Relaxed surfaces of ZnBe3Cd4S8 (Pc)

Miller indices refer to the conventional cell with roughly a = 7.7 Å, b = 6.5 Å, c = 12.5 Å, beta = 90.0°. A slab's termination, or an adsorbate's site, needn't be the most stable one. Unless it was free, the lattice is the bulk crystal's, which may come from another functional.

A (100) slab (12 Be, 16 Cd, 32 S and 4 Zn atoms), relaxed in r2SCAN+rVV10 with the first 28 atoms held:
64
Lattice="6.4996 0 0 0 12.4672 0 0 0 28.2437" pbc="T T F"
Cd 2.218 0.006 11.278
Be 0.047 3.091 11.285
Cd 4.281 6.24 11.278
Be 6.453 9.325 11.285
S 0.057 5.209 11.526
S 6.443 11.443 11.526
S 5.698 2.12 12.985
S 0.802 8.354 12.985
Cd 3.347 3.092 13.152
Be 0.936 6.202 13.18
Cd 3.152 9.326 13.152
Be 5.564 12.435 13.18
S 2.952 5.603 13.307
S 3.547 11.836 13.307
S 6.411 5.614 14.937
S 0.089 11.847 14.937
Cd 0.059 3.088 15.184
Zn 4.186 6.23 15.151
Cd 6.441 9.322 15.184
Zn 2.313 12.463 15.151
S 2.459 2.294 15.391
S 4.041 8.528 15.391
S 3.285 5.185 16.992
S 3.215 11.419 16.992
Be 3.301 3.104 17.144
Be 3.198 9.337 17.144
Cd 0.998 6.222 17.153
Cd 5.502 12.455 17.153
S 6.489 5.717 7.079
S 0.011 11.95 7.079
S 2.591 2.325 7.51
S 3.908 8.558 7.51
Zn 1.994 0.183 7.804
Cd 0.375 3.384 7.772
Zn 4.505 6.416 7.804
Cd 6.124 9.618 7.772
S 3.247 5.189 9.229
S 3.252 11.422 9.229
Be 3.307 3.074 9.324
Be 3.193 9.307 9.324
Cd 5.544 0.028 9.363
Cd 0.956 6.261 9.363
S 5.364 2.53 9.614
S 1.136 8.764 9.614
S 2.09 2.499 11.016
S 4.409 8.732 11.016
S 5.351 2.508 17.338
S 1.149 8.741 17.338
S 2.079 2.469 18.769
S 4.421 8.702 18.769
Be 0.043 3.019 19.056
Cd 4.236 6.229 19.117
Be 6.456 9.252 19.056
Cd 2.263 12.462 19.117
S 0.046 5.18 19.284
S 6.454 11.414 19.284
Be 5.223 0.097 20.465
Be 1.277 6.331 20.465
Cd 3.566 3.327 20.634
Cd 2.934 9.561 20.634
S 5.693 2.065 20.733
S 0.806 8.299 20.733
S 3.001 5.654 21.247
S 3.499 11.887 21.247

A (100) slab (12 Be, 16 Cd, 32 S and 4 Zn atoms), relaxed in r2SCAN+rVV10 with the first 30 atoms held:
64
Lattice="6.4996 0 0 0 12.4672 0 0 0 28.4151" pbc="T T F"
S 3.285 5.189 11.197
S 3.215 11.423 11.197
Be 3.301 3.108 11.35
Be 3.198 9.341 11.35
Cd 0.998 6.225 11.358
Cd 5.502 12.459 11.358
S 5.35 2.512 11.558
S 1.15 8.746 11.558
S 2.08 2.496 12.988
S 4.42 8.73 12.988
Cd 2.218 0.006 13.231
Be 0.047 3.091 13.238
Cd 4.281 6.24 13.231
Be 6.453 9.325 13.238
S 0.057 5.209 13.478
S 6.443 11.443 13.478
S 5.698 2.12 14.937
S 0.802 8.354 14.937
Cd 3.347 3.092 15.105
Be 0.936 6.202 15.132
Cd 3.152 9.326 15.105
Be 5.564 12.435 15.132
S 2.952 5.603 15.259
S 3.547 11.836 15.259
S 6.411 5.614 16.889
S 0.089 11.847 16.889
Cd 0.059 3.088 17.136
Zn 4.186 6.23 17.103
Cd 6.441 9.322 17.136
Zn 2.313 12.463 17.103
S 5.662 2.107 7.221
S 0.838 8.341 7.221
S 3.054 5.712 7.296
S 3.446 11.946 7.296
Cd 3.587 3.348 7.661
Cd 2.913 9.581 7.661
Be 5.232 0.247 7.849
Be 1.268 6.48 7.849
S 6.428 5.589 9.132
S 0.071 11.823 9.132
Zn 4.154 6.215 9.272
Zn 2.345 12.449 9.272
Cd 0.069 3.046 9.371
Cd 6.43 9.28 9.371
S 2.447 2.272 9.63
S 4.053 8.506 9.63
S 2.473 2.302 17.36
S 4.026 8.536 17.36
S 3.298 5.193 18.958
S 3.202 11.426 18.958
Cd 1.013 6.204 19.138
Cd 5.486 12.438 19.138
Be 3.304 3.105 19.159
Be 3.195 9.338 19.159
S 5.377 2.503 19.328
S 1.123 8.737 19.328
Be 0.315 3.377 20.537
Be 6.185 9.611 20.537
Cd 1.865 0.169 20.662
Cd 4.634 6.403 20.662
S 2.167 2.579 20.837
S 4.333 8.812 20.837
S 0.164 5.217 21.307
S 6.335 11.451 21.307

A (230) slab (36 Be, 48 Cd, 96 S and 12 Zn atoms), relaxed in r2SCAN+rVV10 with the first 64 atoms held:
192
Lattice="12.4672 0 0 -0.0116 26.6298 0 0 0 24.5643" pbc="T T F"
S 4.102 19.814 10.972
S 6.857 10.649 11.115
S 6.842 17.675 11.148
S 9.96 22.139 11.136
Cd 3.134 10.881 11.214
Be 6.254 19.709 11.184
S 3.924 26.056 11.192
Zn 6.222 26.337 11.201
Be 3.138 4.187 11.292
Cd 6.238 6.338 11.287
Cd 6.22 13.068 11.285
S 3.73 13.347 11.287
Cd 3.134 17.475 11.294
S 0.608 17.762 11.302
Be 3.114 24.115 11.312
S 1.033 24.256 11.252
S 7.266 24.29 11.313
Be 0.028 2.1 11.441
S 1.021 3.973 11.401
Be 9.372 4.233 11.375
Cd 9.367 10.976 11.385
S 9.947 15.049 11.401
Cd 0 15.297 11.436
Cd 9.367 17.532 11.397
Cd 12.449 21.995 11.375
Be 9.348 24.165 11.402
S 10.343 2.335 11.463
S 7.254 4.028 11.5
S 3.717 6.237 11.517
Zn -0.004 8.727 11.458
S 0.623 10.939 11.634
S 10.165 8.588 11.702
S 4.109 3.118 12.863
S 6.85 0.98 13.039
S 9.967 5.444 13.027
S 6.853 20.583 13.006
Be 6.262 3.013 13.075
S 1.041 7.561 13.143
S 3.931 9.361 13.083
Zn 6.23 9.641 13.092
Cd 3.13 20.815 13.105
Cd 3.141 0.779 13.185
S 0.616 1.066 13.193
Be 3.122 7.419 13.203
S 7.274 7.595 13.204
Be 3.134 14.121 13.183
Cd 6.234 16.272 13.178
Cd 6.216 23.002 13.176
S 3.726 23.281 13.178
Cd 9.375 0.837 13.288
Cd 12.457 5.299 13.266
Be 9.356 7.469 13.293
Be 0.024 12.034 13.332
S 1.017 13.907 13.292
Be 9.368 14.167 13.265
Zn -0.008 18.661 13.348
Cd 9.363 20.91 13.275
S 9.943 24.983 13.292
Cd -0.003 25.232 13.327
S 10.339 12.27 13.354
S 7.251 13.962 13.391
S 3.714 16.172 13.408
S 0.619 20.873 13.525
S 10.161 18.522 13.593
S 6.918 17.41 7.15
S 6.713 24.354 7.235
S 4.087 26.56 7.23
S 9.931 2.276 7.318
S 7.275 4.315 7.27
S 1.085 4.472 7.256
S 3.923 6.254 7.288
S 3.694 20.243 7.448
S 0.498 24.471 7.37
S 1.06 10.746 7.518
S 7.282 10.571 7.585
S 9.851 21.69 7.577
S 10.428 9.133 7.707
S 3.688 13.017 7.722
S 0.381 17.85 7.652
Zn 6.09 6.122 7.828
S 10.142 15.202 7.794
Cd 6.014 19.569 7.798
Cd 2.916 24.491 7.847
Cd 12.302 2.473 7.888
Be 2.971 4.608 7.924
Cd 6.103 12.677 7.947
Cd 2.817 17.973 7.884
Be 5.942 26.101 7.86
Be 9.126 3.998 7.987
Be 2.974 11.143 8.041
Cd 9.231 17.496 7.965
Cd 12.226 22.201 7.97
Cd 9.021 23.979 7.984
Be 12.402 9.206 8.15
Be 9.235 10.72 8.096
Zn 12.26 15.763 8.153
S 4.143 9.849 9.11
S 6.871 0.712 9.217
Be 6.318 9.742 9.247
S 3.941 16.184 9.235
Zn 6.264 16.481 9.171
Cd 3.139 0.979 9.298
Cd 6.288 3.173 9.279
Cd 3.186 7.511 9.334
S 6.891 7.697 9.267
S 9.974 12.216 9.276
S 1.059 14.336 9.347
Cd 6.189 23.063 9.347
Cd 9.417 1.035 9.438
S 3.77 3.441 9.42
Cd 0.06 5.308 9.415
Cd 9.429 7.62 9.446
S 0.654 7.792 9.434
Cd 0.019 12.057 9.387
Be 3.161 14.201 9.374
S 7.248 14.378 9.377
Be 3.153 20.879 9.36
Be 9.357 20.941 9.449
S 9.964 5.121 9.509
Be 9.346 14.253 9.457
Be 12.452 18.779 9.487
S 1.006 20.653 9.494
Zn 0.011 25.339 9.453
S 10.318 19.041 9.606
S 7.227 20.759 9.617
S 3.695 22.925 9.649
S 0.627 0.966 9.716
S 10.167 25.276 9.79
S 4.086 13.036 14.748
S 6.884 3.897 14.91
S 6.845 10.934 14.945
S 9.968 15.358 14.949
Be 6.228 12.982 15.046
S 1.02 17.443 15.036
S 3.922 19.299 14.967
Cd 3.188 4.077 15.08
S 3.763 6.557 15.058
S 9.989 8.334 15.105
Cd 3.151 10.692 15.117
S 0.618 11.008 15.08
Be 3.124 17.348 15.149
S 7.277 17.546 15.121
Zn 6.219 19.617 15.057
Be 3.158 24.072 15.097
Cd 9.406 4.198 15.219
Cd 6.305 6.349 15.201
Cd 9.371 10.786 15.228
Be 9.383 17.413 15.241
S 1.023 23.86 15.209
Be 9.41 24.079 15.195
Cd 6.267 26.228 15.183
Zn 0.044 1.929 15.335
Cd 0.03 8.554 15.257
Cd -0.006 15.148 15.299
Be 0.041 21.958 15.306
S 10.34 22.166 15.265
S 7.272 23.905 15.275
S 3.723 26.136 15.276
S 0.651 4.186 15.423
S 10.181 1.795 15.494
Be 6.095 22.638 16.354
Be 2.958 0.93 16.536
Zn 6.128 2.438 16.479
Be 2.835 7.65 16.541
Be 9.158 0.419 16.597
Be 12.345 5.66 16.618
Be 9.27 7.148 16.606
Cd 2.941 14.314 16.575
Cd 5.988 16.04 16.596
Cd 2.954 20.968 16.554
Cd 6.066 9.253 16.662
Cd 9.057 13.776 16.67
Cd 12.256 18.841 16.68
Cd 9.118 20.454 16.668
S 4.161 23.107 16.651
Cd 12.334 25.499 16.691
Zn 12.183 12.209 16.8
S 9.922 25.202 16.879
S 3.957 2.622 16.979
S 6.615 13.702 16.964
S 3.663 16.64 17.019
S 6.708 20.832 16.966
S 10.377 5.54 17.108
S 9.945 18.161 17.109
S 0.58 21.101 17.139
S 7.278 0.69 17.234
S 1.053 0.945 17.161
S 0.956 7.269 17.194
S 3.658 9.379 17.199
S 7.381 7.264 17.296
S 10.112 11.697 17.457
S 0.672 14.092 17.493

A (110) slab (18 Be, 24 Cd, 48 S and 6 Zn atoms), relaxed in r2SCAN+rVV10 with the first 43 atoms held:
96
Lattice="10.1125 0 0 0.0048 12.4672 0 0 0 29.1063" pbc="T T F"
Be 2.271 3.141 11.421
Be 2.213 9.375 11.493
S 2.461 1.024 11.568
S 2.39 7.257 11.655
S 4.061 10.345 11.935
Be 4.293 0.03 11.958
S 6.967 3.937 12.213
Zn 6.69 6.235 12.169
S 8.723 1.045 12.608
Be 8.851 3.127 12.694
S 8.68 7.279 12.662
Be 8.787 9.36 12.773
S 0.715 9.971 12.89
S 3.028 4.112 13.163
Cd 0.813 12.461 13.152
Be 3.092 6.264 13.392
S 5.097 6.852 13.736
S 4.98 0.618 13.872
Cd 5.265 3.143 13.917
Cd 5.192 9.377 14.008
Cd 7.376 0.009 14.464
S 7.63 9.956 14.476
S 9.321 3.738 14.682
Cd 9.597 6.228 14.733
S 1.893 6.864 15.018
Cd 1.645 3.141 15.072
Cd 1.522 9.374 15.221
S 1.508 0.63 15.474
Zn 3.714 0.002 15.714
Cd 6.096 6.243 15.993
S 3.809 10.171 15.98
S 6.15 3.723 16.237
Be 8.206 3.143 16.4
S 8.396 1.025 16.547
Be 8.148 9.376 16.472
S 8.325 7.259 16.634
Be 0.115 0.032 16.937
S 9.996 10.347 16.915
Zn 2.513 6.236 17.149
S 2.789 3.938 17.192
S 4.545 1.047 17.588
S 4.503 7.28 17.641
Be 4.674 3.128 17.673
S 0.971 3.874 7.139
S 2.76 1.082 7.401
S 2.862 7.252 7.467
Zn 1.023 6.01 7.704
S 4.893 9.912 7.862
Be 2.497 2.954 8.05
S 7.187 4.104 8.205
Be 3.085 9.1 8.208
Cd 4.573 12.288 8.408
S 9.126 0.455 8.75
S 9.278 6.886 8.746
Cd 9.36 2.964 8.77
Be 7.467 5.912 8.922
Cd 1.4 0.188 9.361
Cd 9.531 9.242 9.476
S 1.757 10.018 9.503
Cd 3.649 6.254 9.637
S 3.381 3.752 9.733
S 6.068 6.884 10.037
Cd 5.848 3.112 10.053
Cd 5.684 9.428 10.184
S 5.706 0.616 10.482
Zn 7.982 0.082 10.652
S 7.935 10.217 11.045
Cd 0.182 6.146 11.088
S 0.194 3.66 11.203
Be 4.645 9.361 17.712
S 6.697 9.927 17.94
S 8.999 4.124 18.117
Cd 6.742 12.404 18.114
Be 8.946 6.302 18.449
S 0.896 6.83 18.723
S 0.759 0.652 18.854
Cd 1.112 3.19 18.949
Cd 0.929 9.337 19.04
S 3.396 9.979 19.317
Cd 3.137 0 19.456
Cd 7.423 3.088 19.68
S 5.076 3.832 19.654
Cd 5.484 6.432 19.842
S 7.917 6.669 20.187
Zn 9.456 12.094 20.306
Cd 7.611 9.174 20.363
S 7.466 0.741 20.53
Cd 2.259 6.086 20.719
Be 3.782 2.826 20.908
Be 4.308 9.29 21.009
S 9.848 10.095 21.098
S 1.98 3.672 21.248
Be 5.758 12.333 21.313
S 4.07 0.945 21.585
S 4.067 7.416 21.703
S 5.831 10.377 21.755
